Relaxed structures from a DFT study of GaEt3 adsorbed on bare NiAl(110)

They can include metastable forms and reference structures, such as a clean host or a free molecule. Learned potentials proposed many of the starting structures, and made any amorphous part.

A slab (Al32C6GaH15Ni32), relaxed in r2SCAN+rVV10 with the first 32 atoms held:
86
Lattice="11.4299 0 0 -5.7149 8.0822 0 0 0 27" pbc="T T F"
Al 1.429 0 5
Al 4.286 0 5
Al 7.144 0 5
Al 10.001 0 5
Ni 0 2.021 5
Ni 2.857 2.021 5
Ni 5.715 2.021 5
Ni 8.572 2.021 5
Al -1.429 4.041 5
Al 1.429 4.041 5
Al 4.286 4.041 5
Al 7.144 4.041 5
Ni -2.857 6.062 5
Ni 0 6.062 5
Ni 2.857 6.062 5
Ni 5.715 6.062 5
Ni 0 0 7.021
Ni 2.857 0 7.021
Ni 5.715 0 7.021
Ni 8.572 0 7.021
Al -1.429 2.021 7.021
Al 1.429 2.021 7.021
Al 4.286 2.021 7.021
Al 7.144 2.021 7.021
Ni -2.857 4.041 7.021
Ni 0 4.041 7.021
Ni 2.857 4.041 7.021
Ni 5.715 4.041 7.021
Al -4.286 6.062 7.021
Al -1.429 6.062 7.021
Al 1.429 6.062 7.021
Al 4.286 6.062 7.021
Al 7.143 0.012 9.047
Ni 0.004 2.022 9.008
Ni 2.859 2.018 9.015
Ni 5.707 2.028 9
Ni 8.575 2.028 8.996
Al 1.433 4.031 9.027
Al 7.14 4.04 9.035
Ni -2.854 6.055 9.009
Ni 5.708 6.058 9.003
Al -4.285 8.067 9.035
Al -1.428 8.074 9.015
Al 4.284 8.074 9.016
Al -1.414 4.046 9.058
Al 4.27 4.044 9.057
Ni 0.049 6.056 9.076
Ni 2.811 6.057 9.082
Ni 5.682 0.005 10.914
Ni 8.602 0.011 10.919
Ni 5.72 4.032 10.943
Ni 8.556 4.033 10.942
Ni -2.837 8.064 10.932
Ni 5.695 8.065 10.929
Ni 0.086 4.025 10.985
Ni 2.787 4.024 10.986
Al -1.426 2.025 11.098
Al 1.428 1.95 11.086
Al 4.291 2.017 11.12
Al 7.137 2.012 11.124
Al -1.437 6.044 11.095
Al 4.299 6.039 11.101
Al 7.138 6.059 11.131
Al 1.425 6.13 11.509
Ga 1.287 3.968 13.213
H -2.105 4.281 13.458
H 0.6 7.236 13.541
H 2.978 7.968 13.544
C 1.394 6.479 13.599
H 3.823 4.107 13.764
H 3.188 2.508 14.045
H 3.523 6.395 14.098
C 2.683 7.095 14.134
H -0.528 2.492 14.204
C 2.987 3.572 14.219
C -0.286 3.543 14.402
C -1.543 4.395 14.391
H 0.994 5.791 14.359
H -1.323 5.462 14.504
H -2.221 4.118 15.205
H 2.571 7.419 15.174
H 0.169 3.572 15.397
C 2.892 3.857 15.715
H 2.592 4.886 15.924
H 2.173 3.2 16.209
H 3.859 3.701 16.204

A slab (Al32C6GaH15Ni32), relaxed in r2SCAN+rVV10 with the first 32 atoms held:
86
Lattice="11.4299 0 0 -5.7149 8.0822 0 0 0 27" pbc="T T F"
Al 1.429 0 5
Al 4.286 0 5
Al 7.144 0 5
Al 10.001 0 5
Ni 0 2.021 5
Ni 2.857 2.021 5
Ni 5.715 2.021 5
Ni 8.572 2.021 5
Al -1.429 4.041 5
Al 1.429 4.041 5
Al 4.286 4.041 5
Al 7.144 4.041 5
Ni -2.857 6.062 5
Ni 0 6.062 5
Ni 2.857 6.062 5
Ni 5.715 6.062 5
Ni 0 0 7.021
Ni 2.857 0 7.021
Ni 5.715 0 7.021
Ni 8.572 0 7.021
Al -1.429 2.021 7.021
Al 1.429 2.021 7.021
Al 4.286 2.021 7.021
Al 7.144 2.021 7.021
Ni -2.857 4.041 7.021
Ni 0 4.041 7.021
Ni 2.857 4.041 7.021
Ni 5.715 4.041 7.021
Al -4.286 6.062 7.021
Al -1.429 6.062 7.021
Al 1.429 6.062 7.021
Al 4.286 6.062 7.021
Al 1.43 -0.001 9.031
Al 4.286 0.004 9.037
Al 7.145 0 9.033
Ni -0.014 2.021 9.028
Ni 2.857 2.02 9.012
Ni 5.715 2.022 9.009
Ni 8.586 2.02 9.026
Al -1.433 4.04 9.036
Al 1.423 4.041 9.049
Al 4.284 4.041 9.034
Ni -2.85 6.057 9.022
Ni -0.009 6.058 9.028
Ni 2.859 6.062 9.007
Ni 5.714 6.061 9.009
Al 4.286 8.078 9.037
Al 7.155 4.04 9.058
Ni 0 0.005 10.931
Ni 2.858 0 10.939
Ni 8.576 0.008 10.94
Ni 2.862 4.042 10.942
Ni 5.697 4.044 10.933
Ni 0.004 8.081 10.937
Ni -2.803 4.048 10.994
Ni -0.037 4.05 10.959
Al 1.437 2.022 11.118
Al 4.287 2.018 11.145
Al 7.142 2.024 11.115
Al -4.294 6.071 11.113
Al 1.446 6.065 11.122
Al 4.287 6.067 11.146
Al -1.421 2.009 11.211
Al -1.432 6.083 11.165
Ga -1.576 3.95 13.392
H 1.32 2.41 13.56
H 7.296 4.707 13.576
H 10.381 1.289 13.688
H 7.139 2.127 13.654
H -0.611 6.446 13.656
H 0.622 5.22 13.865
C -0.418 5.467 14.109
C -0.775 2.23 14.179
C 7.972 4.089 14.169
C 0.715 2.272 14.468
C 7.308 2.771 14.529
H 1.073 1.352 14.94
H 6.326 2.918 14.991
H -1.332 2.216 15.125
H 0.977 3.109 15.119
H -3.247 4.658 15.083
H 7.912 2.179 15.219
C -0.614 5.564 15.622
H -1.6 5.96 15.871
H -0.523 4.592 16.115
H 0.126 6.229 16.079

A slab (Al32C6GaH15Ni32), relaxed in r2SCAN+rVV10 with the first 32 atoms held:
86
Lattice="11.4299 0 0 -5.7149 8.0822 0 0 0 27" pbc="T T F"
Al 1.429 0 5
Al 4.286 0 5
Al 7.144 0 5
Al 10.001 0 5
Ni 0 2.021 5
Ni 2.857 2.021 5
Ni 5.715 2.021 5
Ni 8.572 2.021 5
Al -1.429 4.041 5
Al 1.429 4.041 5
Al 4.286 4.041 5
Al 7.144 4.041 5
Ni -2.857 6.062 5
Ni 0 6.062 5
Ni 2.857 6.062 5
Ni 5.715 6.062 5
Ni 0 0 7.021
Ni 2.857 0 7.021
Ni 5.715 0 7.021
Ni 8.572 0 7.021
Al -1.429 2.021 7.021
Al 1.429 2.021 7.021
Al 4.286 2.021 7.021
Al 7.144 2.021 7.021
Ni -2.857 4.041 7.021
Ni 0 4.041 7.021
Ni 2.857 4.041 7.021
Ni 5.715 4.041 7.021
Al -4.286 6.062 7.021
Al -1.429 6.062 7.021
Al 1.429 6.062 7.021
Al 4.286 6.062 7.021
Ni -0.001 2.026 8.995
Ni 2.857 2.016 9.01
Ni 5.722 2.012 9.014
Ni 8.562 2.018 9
Al -1.436 4.035 9.031
Al 1.43 4.039 9.043
Al 4.289 4.026 9.039
Al 7.146 4.041 9.034
Ni -2.853 6.057 9
Ni 0 6.053 9.008
Al -4.289 8.071 9.018
Al -1.427 8.071 9.034
Al 1.43 8.066 9.015
Ni 2.898 6.034 9.098
Ni 5.676 6.053 9.09
Al 4.283 8.078 9.058
Ni -0.031 4.024 10.932
Ni 5.723 4.021 10.932
Ni 8.577 4.022 10.945
Ni -5.668 8.08 10.922
Ni -2.868 8.063 10.928
Ni 0.01 8.071 10.932
Ni 2.802 8.077 10.92
Ni 2.882 4.006 10.985
Al 1.425 2.006 11.108
Al 4.29 1.984 11.108
Al 7.148 2.015 11.139
Al 9.994 2 11.106
Al -4.251 6.03 11.103
Al 1.405 6.04 11.107
Al -1.43 6.053 11.137
Al 4.273 6.062 11.48
Ga 3.23 3.464 13.27
C 4.583 6.445 13.476
H 5.617 6.801 13.57
H 4.821 1.387 13.702
H 9.466 0.344 13.786
H 0.212 3.067 13.941
H 4.588 5.474 13.993
H 6.29 3.443 14.077
H 1.487 5.206 14.093
H 2.592 7.143 14.065
C 3.643 7.414 14.187
C 4.474 2.248 14.281
C 1.915 4.295 14.513
C 0.816 3.282 14.828
C 5.665 3.007 14.864
H 3.842 1.845 15.081
H 1.218 2.331 15.191
H 3.85 7.459 15.261
H 2.467 4.57 15.418
H 6.306 2.348 15.457
H 5.348 3.826 15.515
H 0.133 3.659 15.595

A slab (Al32C6GaH15Ni32), relaxed in r2SCAN+rVV10 with the first 32 atoms held:
86
Lattice="11.4299 0 0 -5.7149 8.0822 0 0 0 27" pbc="T T F"
Al 1.429 0 5
Al 4.286 0 5
Al 7.144 0 5
Al 10.001 0 5
Ni 0 2.021 5
Ni 2.857 2.021 5
Ni 5.715 2.021 5
Ni 8.572 2.021 5
Al -1.429 4.041 5
Al 1.429 4.041 5
Al 4.286 4.041 5
Al 7.144 4.041 5
Ni -2.857 6.062 5
Ni 0 6.062 5
Ni 2.857 6.062 5
Ni 5.715 6.062 5
Ni 0 0 7.021
Ni 2.857 0 7.021
Ni 5.715 0 7.021
Ni 8.572 0 7.021
Al -1.429 2.021 7.021
Al 1.429 2.021 7.021
Al 4.286 2.021 7.021
Al 7.144 2.021 7.021
Ni -2.857 4.041 7.021
Ni 0 4.041 7.021
Ni 2.857 4.041 7.021
Ni 5.715 4.041 7.021
Al -4.286 6.062 7.021
Al -1.429 6.062 7.021
Al 1.429 6.062 7.021
Al 4.286 6.062 7.021
Al 1.436 0.005 9.03
Al 10.015 0.01 8.995
Ni -0.004 2.029 9.013
Ni 2.834 2.027 8.996
Al 4.274 4.046 9.015
Al -1.429 4.059 9.033
Al 1.421 4.059 9.026
Al 7.155 4.059 9.029
Ni -2.851 6.076 9.013
Ni -0.003 6.086 9.039
Ni 2.862 6.079 8.996
Ni 5.711 6.082 9.023
Al 4.307 0.018 9.084
Al 7.131 0.016 9.093
Ni 5.738 2.046 9.056
Ni 8.56 2.013 9.072
Ni 2.838 4.046 10.927
Ni -2.864 4.053 10.947
Ni 0.002 4.074 10.94
Ni 5.709 4.066 10.896
Ni 2.998 8.055 10.934
Ni -0.01 0.018 10.952
Ni 2.828 0.017 10.956
Ni 5.713 0.038 11.099
Al 1.412 2.036 11.139
Al -1.411 2.073 11.12
Al 4.225 2.062 11.059
Al 4.285 6.02 11.116
Al -4.289 6.07 11.133
Al -1.442 6.08 11.137
Al 1.463 6.063 11.1
Al 7.127 2.055 11.25
H 6.017 0.06 13.021
C 6.497 1.069 13.009
Ga 4.472 8.081 13.071
H 7.493 0.843 13.405
H 4.679 2.081 13.697
H 9.419 2.444 13.817
H 5.076 5.623 13.825
C 5.735 1.983 13.972
H 0.483 2.533 14.028
H 6.148 2.994 13.989
H 2.578 5.723 14.095
C 9.958 1.607 14.272
C 4.606 6.491 14.295
C -0.123 2.071 14.814
C 3.242 6.122 14.87
H 5.764 1.583 14.99
H 9.325 1.232 15.086
H 5.285 6.827 15.088
H 0.46 1.245 15.231
H 2.738 6.983 15.319
H -0.244 2.818 15.604
H 3.325 5.354 15.645

A slab (Al32C6GaH15Ni32), relaxed in r2SCAN+rVV10 with the first 32 atoms held:
86
Lattice="11.4299 0 0 -5.7149 8.0822 0 0 0 27" pbc="T T F"
Al 1.429 0 5
Al 4.286 0 5
Al 7.144 0 5
Al 10.001 0 5
Ni 0 2.021 5
Ni 2.857 2.021 5
Ni 5.715 2.021 5
Ni 8.572 2.021 5
Al -1.429 4.041 5
Al 1.429 4.041 5
Al 4.286 4.041 5
Al 7.144 4.041 5
Ni -2.857 6.062 5
Ni 0 6.062 5
Ni 2.857 6.062 5
Ni 5.715 6.062 5
Ni 0 0 7.021
Ni 2.857 0 7.021
Ni 5.715 0 7.021
Ni 8.572 0 7.021
Al -1.429 2.021 7.021
Al 1.429 2.021 7.021
Al 4.286 2.021 7.021
Al 7.144 2.021 7.021
Ni -2.857 4.041 7.021
Ni 0 4.041 7.021
Ni 2.857 4.041 7.021
Ni 5.715 4.041 7.021
Al -4.286 6.062 7.021
Al -1.429 6.062 7.021
Al 1.429 6.062 7.021
Al 4.286 6.062 7.021
Ni -0.001 2.01 9.007
Ni 2.868 2.019 9.021
Ni 5.709 2.029 8.999
Ni 8.571 2.019 9.004
Al -1.434 4.039 9.03
Al 4.288 4.04 9.006
Al 7.144 4.031 9.033
Ni 5.715 6.046 9.015
Ni -2.87 6.056 8.996
Al -4.286 8.079 9.031
Al -1.429 8.064 9.025
Al 4.291 8.079 9.021
Al 1.434 4.031 9.066
Ni 0.036 6.052 9.091
Ni 2.832 6.053 9.079
Al 1.425 8.078 9.056
Ni 8.618 0.005 10.918
Ni -0.038 4.009 10.929
Ni 5.691 4.022 10.948
Ni 8.561 4.017 10.944
Ni -5.707 8.08 10.937
Ni -2.867 8.065 10.933
Ni -0.046 8.06 10.931
Ni 2.939 4.006 10.963
Al 1.436 2.021 11.135
Al 4.294 1.966 11.121
Al 7.13 2.005 11.113
Al 9.998 2.007 11.143
Al -1.476 6.035 11.098
Al 7.141 6.044 11.124
Al 4.31 6.072 11.096
Al 1.447 6.011 11.391
Ga 4.346 3.991 13.084
C 1.222 6.423 13.379
H 0.502 7.245 13.487
H 3.812 1.47 13.727
H 2.179 6.824 13.732
H 4.554 6.514 13.793
H -0.175 4.816 13.861
H 6.296 1.696 14.107
H 1.5 4.396 14.14
C 4.222 2.346 14.239
C 0.782 5.219 14.208
H 5.893 5.522 14.306
C 4.796 5.556 14.264
C 5.576 2.024 14.864
H 3.489 2.622 15.007
H 0.667 5.477 15.267
H 6.014 2.891 15.366
H 5.5 1.22 15.601
H 3.108 5.534 15.643
C 4.198 5.475 15.664
H 4.463 4.542 16.165
H 4.556 6.295 16.295

A slab (Al32C6GaH15Ni32), relaxed in r2SCAN+rVV10 with the first 32 atoms held:
86
Lattice="11.4299 0 0 -5.7149 8.0822 0 0 0 27" pbc="T T F"
Al 1.429 0 5
Al 4.286 0 5
Al 7.144 0 5
Al 10.001 0 5
Ni 0 2.021 5
Ni 2.857 2.021 5
Ni 5.715 2.021 5
Ni 8.572 2.021 5
Al -1.429 4.041 5
Al 1.429 4.041 5
Al 4.286 4.041 5
Al 7.144 4.041 5
Ni -2.857 6.062 5
Ni 0 6.062 5
Ni 2.857 6.062 5
Ni 5.715 6.062 5
Ni 0 0 7.021
Ni 2.857 0 7.021
Ni 5.715 0 7.021
Ni 8.572 0 7.021
Al -1.429 2.021 7.021
Al 1.429 2.021 7.021
Al 4.286 2.021 7.021
Al 7.144 2.021 7.021
Ni -2.857 4.041 7.021
Ni 0 4.041 7.021
Ni 2.857 4.041 7.021
Ni 5.715 4.041 7.021
Al -4.286 6.062 7.021
Al -1.429 6.062 7.021
Al 1.429 6.062 7.021
Al 4.286 6.062 7.021
Al 1.425 0.002 9.031
Al 4.288 0.001 9.034
Al 7.148 0 9.028
Ni 0.002 2.025 9.008
Ni 2.855 2.018 9.006
Ni 5.713 2.023 9.002
Ni 8.573 2.037 9.029
Al -1.428 4.043 9.033
Al 1.433 4.039 9.027
Al 4.28 4.04 9.028
Al 7.144 4.041 9.042
Ni 2.857 6.062 8.995
Al 4.283 8.081 9.028
Ni -2.862 6.061 9.062
Ni -0.021 6.06 9.053
Ni 5.741 6.056 9.056
Ni 0.02 4.027 10.921
Ni 2.855 4.02 10.938
Ni 5.688 4.025 10.923
Ni -2.865 8.07 10.91
Ni 0.016 8.073 10.924
Ni 2.856 8.08 10.939
Ni 5.706 8.066 10.924
Ni 8.583 4.009 10.961
Al 1.431 2 11.142
Al 4.28 1.997 11.133
Al 7.138 2.011 11.136
Al 10.01 2.006 11.126
Al 1.457 6.046 11.106
Al 4.257 6.053 11.101
Al 7.146 6.041 11.313
Al -1.43 6.055 11.253
H -0.504 6.647 13.069
H 6.433 6.85 13.145
Ga -2.802 4.895 13.287
H 5.52 4.352 13.596
C 6.903 6.041 13.734
H 9.838 1.849 13.786
C -1.16 6.106 13.774
H -0.501 5.329 14.18
C 5.82 5.131 14.306
H -2.167 7.93 14.389
H 7.71 2.866 14.548
H -4.04 6.63 14.518
H -0.64 3.068 14.623
C 8.633 3.443 14.646
H 4.916 5.689 14.567
C -1.587 2.522 14.65
C -1.562 7.132 14.829
H 6.171 4.624 15.206
H -0.682 7.599 15.281
H 9.862 1.88 15.537
H 8.565 3.979 15.601
H -2.142 6.68 15.638

A slab (Al32C6GaH15Ni32), relaxed in r2SCAN+rVV10 with the first 32 atoms held:
86
Lattice="11.4299 0 0 -5.7149 8.0822 0 0 0 27" pbc="T T F"
Al 1.429 0 5
Al 4.286 0 5
Al 7.144 0 5
Al 10.001 0 5
Ni 0 2.021 5
Ni 2.857 2.021 5
Ni 5.715 2.021 5
Ni 8.572 2.021 5
Al -1.429 4.041 5
Al 1.429 4.041 5
Al 4.286 4.041 5
Al 7.144 4.041 5
Ni -2.857 6.062 5
Ni 0 6.062 5
Ni 2.857 6.062 5
Ni 5.715 6.062 5
Ni 0 0 7.021
Ni 2.857 0 7.021
Ni 5.715 0 7.021
Ni 8.572 0 7.021
Al -1.429 2.021 7.021
Al 1.429 2.021 7.021
Al 4.286 2.021 7.021
Al 7.144 2.021 7.021
Ni -2.857 4.041 7.021
Ni 0 4.041 7.021
Ni 2.857 4.041 7.021
Ni 5.715 4.041 7.021
Al -4.286 6.062 7.021
Al -1.429 6.062 7.021
Al 1.429 6.062 7.021
Al 4.286 6.062 7.021
Al 1.429 0.001 9.03
Al 7.145 0.003 9.047
Al 10.004 -0.001 9.024
Ni -0.002 2.011 9.005
Ni 2.864 2.021 9.01
Ni 5.709 2.034 9.006
Ni 8.574 2.025 9.008
Al -1.432 4.045 9.03
Al 4.289 4.045 9.003
Al 7.148 4.037 9.033
Ni -2.867 6.061 9
Ni 5.712 6.051 9.016
Al -1.432 8.07 9.019
Al 1.431 4.037 9.073
Ni 0.036 6.059 9.088
Ni 2.831 6.055 9.083
Ni 0.008 0.012 10.934
Ni 5.684 0.002 10.911
Ni 8.6 0.012 10.923
Ni -0.051 4.023 10.933
Ni 2.954 4.016 10.949
Ni 5.695 4.034 10.947
Ni 8.568 4.034 10.946
Ni -2.867 8.079 10.93
Al 1.439 2.035 11.13
Al 4.288 1.978 11.121
Al 7.134 2.016 11.124
Al 9.998 2.017 11.145
Al -1.467 6.064 11.107
Al 4.31 6.091 11.109
Al 7.14 6.057 11.12
Al 1.436 6.051 11.424
Ga 4.433 4.014 13.077
C 1.231 5.98 13.453
H 4.339 1.448 13.735
H 0.293 5.449 13.656
H 2.024 5.312 13.805
H 4.398 6.555 13.833
H 0.458 7.969 13.874
H 6.829 5.894 13.989
H 2.205 7.852 13.997
H 2.01 2.339 14.184
C 1.273 7.313 14.192
C 4.189 2.4 14.252
C 4.687 5.601 14.286
C 6.124 5.663 14.794
C 2.817 2.427 14.919
H 4.99 2.478 14.996
H 3.992 5.428 15.115
H 6.444 4.716 15.236
H 1.186 7.176 15.276
H 2.647 3.356 15.47
H 2.699 1.601 15.627
H 6.245 6.44 15.556

A slab (Al32C6GaH15Ni32), relaxed in r2SCAN+rVV10 with the first 32 atoms held:
86
Lattice="11.4299 0 0 -5.7149 8.0822 0 0 0 27" pbc="T T F"
Al 1.429 0 5
Al 4.286 0 5
Al 7.144 0 5
Al 10.001 0 5
Ni 0 2.021 5
Ni 2.857 2.021 5
Ni 5.715 2.021 5
Ni 8.572 2.021 5
Al -1.429 4.041 5
Al 1.429 4.041 5
Al 4.286 4.041 5
Al 7.144 4.041 5
Ni -2.857 6.062 5
Ni 0 6.062 5
Ni 2.857 6.062 5
Ni 5.715 6.062 5
Ni 0 0 7.021
Ni 2.857 0 7.021
Ni 5.715 0 7.021
Ni 8.572 0 7.021
Al -1.429 2.021 7.021
Al 1.429 2.021 7.021
Al 4.286 2.021 7.021
Al 7.144 2.021 7.021
Ni -2.857 4.041 7.021
Ni 0 4.041 7.021
Ni 2.857 4.041 7.021
Ni 5.715 4.041 7.021
Al -4.286 6.062 7.021
Al -1.429 6.062 7.021
Al 1.429 6.062 7.021
Al 4.286 6.062 7.021
Al 4.287 0.007 9.013
Al 7.144 0.016 9.035
Al 10.001 0.012 9.013
Ni 5.709 2.027 9.005
Ni 8.574 2.029 9.005
Al 7.143 4.044 9.035
Al 1.434 4.051 9.032
Ni -2.853 6.055 8.999
Ni 0.003 6.059 9.01
Ni 2.857 6.066 9.015
Ni 5.709 6.054 8.993
Al -4.286 8.071 9.048
Ni 0.048 2.027 9.082
Ni 2.812 2.026 9.084
Al -1.415 4.038 9.055
Al 4.268 4.037 9.061
Ni 5.697 0.02 10.926
Ni 8.596 0.019 10.935
Ni 5.724 4.052 10.943
Ni 8.559 4.052 10.941
Ni -2.819 8.071 10.914
Ni 5.674 8.073 10.914
Ni 0.077 4.064 10.986
Ni 2.786 4.061 11.003
Al -1.441 2.047 11.097
Al 4.303 2.04 11.104
Al 7.14 2.025 11.133
Al -4.287 6.071 11.122
Al -1.425 6.061 11.106
Al 1.423 6.136 11.084
Al 4.293 6.063 11.106
Al 1.426 1.947 11.484
Ga 1.304 4.109 13.183
H 0.556 0.793 13.485
H -2.075 3.945 13.535
H 2.933 0.073 13.558
C 1.344 1.557 13.56
H 3.894 4.116 13.755
H 3.197 6.563 13.874
C 2.622 0.952 14.131
H 3.46 1.654 14.106
H 0.916 2.253 14.296
C 2.977 4.42 14.26
H -0.397 5.633 14.302
C -1.497 3.776 14.449
C -0.199 4.565 14.447
H -1.327 2.697 14.523
C 3.055 5.874 14.715
H 2.841 3.758 15.124
H 2.487 0.64 15.172
H 2.146 6.191 15.232
H -2.136 4.061 15.291
H 0.302 4.472 15.419
H 3.894 6.034 15.4

A slab (Al32C6GaH15Ni32), relaxed in r2SCAN+rVV10 with the first 32 atoms held:
86
Lattice="11.4299 0 0 -5.7149 8.0822 0 0 0 27" pbc="T T F"
Al 1.429 0 5
Al 4.286 0 5
Al 7.144 0 5
Al 10.001 0 5
Ni 0 2.021 5
Ni 2.857 2.021 5
Ni 5.715 2.021 5
Ni 8.572 2.021 5
Al -1.429 4.041 5
Al 1.429 4.041 5
Al 4.286 4.041 5
Al 7.144 4.041 5
Ni -2.857 6.062 5
Ni 0 6.062 5
Ni 2.857 6.062 5
Ni 5.715 6.062 5
Ni 0 0 7.021
Ni 2.857 0 7.021
Ni 5.715 0 7.021
Ni 8.572 0 7.021
Al -1.429 2.021 7.021
Al 1.429 2.021 7.021
Al 4.286 2.021 7.021
Al 7.144 2.021 7.021
Ni -2.857 4.041 7.021
Ni 0 4.041 7.021
Ni 2.857 4.041 7.021
Ni 5.715 4.041 7.021
Al -4.286 6.062 7.021
Al -1.429 6.062 7.021
Al 1.429 6.062 7.021
Al 4.286 6.062 7.021
Al 1.422 0.009 9.031
Al 7.147 0.002 9.035
Ni -0.001 2.023 9.014
Ni 2.852 2.019 9.008
Ni 5.712 2.014 8.995
Ni 8.58 2.012 8.997
Al 4.286 4.05 9.014
Al 7.144 4.03 9.048
Al -1.428 4.05 9.013
Al 1.427 4.057 9.035
Ni -0.003 6.07 9.006
Ni 2.863 6.067 9.004
Ni -2.906 6.067 9.078
Ni 5.76 6.067 9.086
Al -1.444 8.077 9.057
Al 4.303 8.079 9.06
Ni 5.729 0.01 10.943
Ni 8.564 0.009 10.943
Ni -2.816 4.034 10.91
Ni 5.677 4.027 10.917
Ni -0.02 4.06 10.932
Ni 2.877 4.06 10.929
Ni 0.07 0.023 11.003
Ni 2.777 0.018 10.985
Al 4.282 2.016 11.099
Al 7.151 2.03 11.121
Al 9.994 2.023 11.113
Al 1.431 2.094 11.084
Al -1.416 6.082 11.096
Al 1.432 6.066 11.133
Al 4.271 6.086 11.103
Al 7.148 5.987 11.485
Ga 1.521 0.064 13.183
H 5.633 4.108 13.548
H 8.003 4.843 13.491
H -0.808 7.974 13.522
C 7.212 5.602 13.566
H 10.371 0.053 13.777
H -0.403 2.505 13.894
C 5.933 4.988 14.125
H 5.089 5.684 14.093
C -0.142 0.367 14.276
H 3.236 1.599 14.266
H -3.799 6.297 14.308
C 3.035 0.534 14.429
C -1.385 7.823 14.441
H -1.557 6.746 14.535
C -0.234 1.82 14.732
H 5.722 7.789 15.139
H 0.679 2.151 15.233
H 6.06 4.676 15.167
H 4.973 0.039 15.275
H 2.539 0.46 15.405
H -1.062 1.966 15.433

A slab (Al32C6GaH15Ni32), relaxed in r2SCAN+rVV10 with the first 32 atoms held:
86
Lattice="11.4299 0 0 -5.7149 8.0822 0 0 0 27" pbc="T T F"
Al 1.429 0 5
Al 4.286 0 5
Al 7.144 0 5
Al 10.001 0 5
Ni 0 2.021 5
Ni 2.857 2.021 5
Ni 5.715 2.021 5
Ni 8.572 2.021 5
Al -1.429 4.041 5
Al 1.429 4.041 5
Al 4.286 4.041 5
Al 7.144 4.041 5
Ni -2.857 6.062 5
Ni 0 6.062 5
Ni 2.857 6.062 5
Ni 5.715 6.062 5
Ni 0 0 7.021
Ni 2.857 0 7.021
Ni 5.715 0 7.021
Ni 8.572 0 7.021
Al -1.429 2.021 7.021
Al 1.429 2.021 7.021
Al 4.286 2.021 7.021
Al 7.144 2.021 7.021
Ni -2.857 4.041 7.021
Ni 0 4.041 7.021
Ni 2.857 4.041 7.021
Ni 5.715 4.041 7.021
Al -4.286 6.062 7.021
Al -1.429 6.062 7.021
Al 1.429 6.062 7.021
Al 4.286 6.062 7.021
Al 1.424 0.002 9.032
Ni -0.002 2.015 9.007
Ni 2.864 2.004 9.008
Ni 5.708 2.018 9.009
Ni 8.574 2.029 9.005
Al -1.431 4.04 9.024
Al 1.429 4.036 9.047
Al 7.143 4.038 9.029
Al 4.29 4.051 9.02
Ni -2.855 6.069 9.015
Ni 5.725 6.06 9
Al -1.432 8.076 9.003
Al 4.289 8.077 9.03
Al 7.142 0.002 9.076
Ni 0.026 6.067 9.083
Ni 2.822 6.063 9.09
Ni 0.005 0.005 10.946
Ni 2.875 0.005 10.946
Ni 8.628 0.017 10.934
Ni -0.025 4.028 10.923
Ni 2.889 4.035 10.913
Ni 5.724 4.04 10.932
Ni 8.562 4.026 10.931
Ni 5.614 0.023 10.951
Al -1.425 2.024 11.145
Al 1.438 2.024 11.125
Al 7.132 2.002 11.131
Al 4.285 2.059 11.122
Al -1.453 6.027 11.111
Al -4.283 6.064 11.12
Al 4.327 6.055 11.104
Al 1.422 6.068 11.417
Ga -1.591 8.057 13.078
C 1.662 6.19 13.439
H 2.576 6.769 13.617
H 4.127 2.516 13.785
H -1.451 5.492 13.782
H 0.846 6.826 13.797
H 2.535 4.245 13.871
H -3.91 6.04 13.949
H 0.789 4.284 14.037
H 6.481 1.7 14.242
C 1.699 4.869 14.2
C -1.782 6.425 14.249
C 4.306 1.562 14.291
C -3.214 6.291 14.757
H 3.502 1.446 15.027
C 5.673 1.57 14.969
H -1.095 6.614 15.081
H -3.577 7.214 15.215
H 1.808 5.026 15.279
H 5.87 0.638 15.504
H -3.299 5.496 15.505
H 5.756 2.387 15.693

A slab (Al32C6GaH15Ni32), relaxed in r2SCAN+rVV10 with the first 32 atoms held:
86
Lattice="11.4299 0 0 -5.7149 8.0822 0 0 0 27" pbc="T T F"
Al 1.429 0 5
Al 4.286 0 5
Al 7.144 0 5
Al 10.001 0 5
Ni 0 2.021 5
Ni 2.857 2.021 5
Ni 5.715 2.021 5
Ni 8.572 2.021 5
Al -1.429 4.041 5
Al 1.429 4.041 5
Al 4.286 4.041 5
Al 7.144 4.041 5
Ni -2.857 6.062 5
Ni 0 6.062 5
Ni 2.857 6.062 5
Ni 5.715 6.062 5
Ni 0 0 7.021
Ni 2.857 0 7.021
Ni 5.715 0 7.021
Ni 8.572 0 7.021
Al -1.429 2.021 7.021
Al 1.429 2.021 7.021
Al 4.286 2.021 7.021
Al 7.144 2.021 7.021
Ni -2.857 4.041 7.021
Ni 0 4.041 7.021
Ni 2.857 4.041 7.021
Ni 5.715 4.041 7.021
Al -4.286 6.062 7.021
Al -1.429 6.062 7.021
Al 1.429 6.062 7.021
Al 4.286 6.062 7.021
Al 1.437 0.016 9.015
Al 4.288 0.016 9.025
Al 7.134 0.015 9.018
Al 10.001 0.021 9.032
Ni 0.005 2.047 9.023
Ni 8.565 2.038 9.021
Ni 2.854 2.053 9.03
Ni 5.721 2.051 9.031
Al -1.429 4.048 9.018
Ni -2.85 6.061 9.011
Ni -0.005 6.065 9.008
Ni 2.867 6.078 9.045
Ni 5.704 6.08 9.044
Al 1.443 4.06 9.074
Al 4.289 4.062 9.054
Al 7.128 4.059 9.075
Ni 0.026 0.021 10.925
Ni 2.841 0.021 10.934
Ni 5.733 0.025 10.936
Ni 8.545 0.014 10.924
Ni -2.802 4.058 10.973
Ni -0.055 4.066 10.977
Ni 2.876 4.058 11.037
Ni 5.7 4.058 11.044
Al 1.418 2.049 11.133
Al 4.287 1.965 11.064
Al 7.161 2.049 11.147
Al 9.997 1.992 11.119
Al -4.246 6.088 11.093
Al -1.426 6.123 11.115
Al 1.384 6.085 11.111
Al 4.286 6.138 11.139
C 4.292 4.786 12.783
H 3.428 4.115 12.978
H 5.172 4.126 12.959
Ga -1.437 4.029 13.077
H 10.017 1.464 13.8
H 5.152 6.531 13.815
H -1.494 6.568 13.841
C 4.297 5.856 13.902
H 3.396 6.473 13.87
H -3.88 5.797 14.049
H 0.978 2.181 14.081
C -1.177 2.424 14.271
C -1.727 5.601 14.296
C -3.152 5.6 14.843
C 0.233 2.399 14.853
H 4.346 5.371 14.882
H 9.508 2.574 15.061
H -1.001 5.451 15.104
H 0.508 3.356 15.306
H 8.01 4.641 15.293
H 0.339 1.629 15.624
H -3.294 6.372 15.606
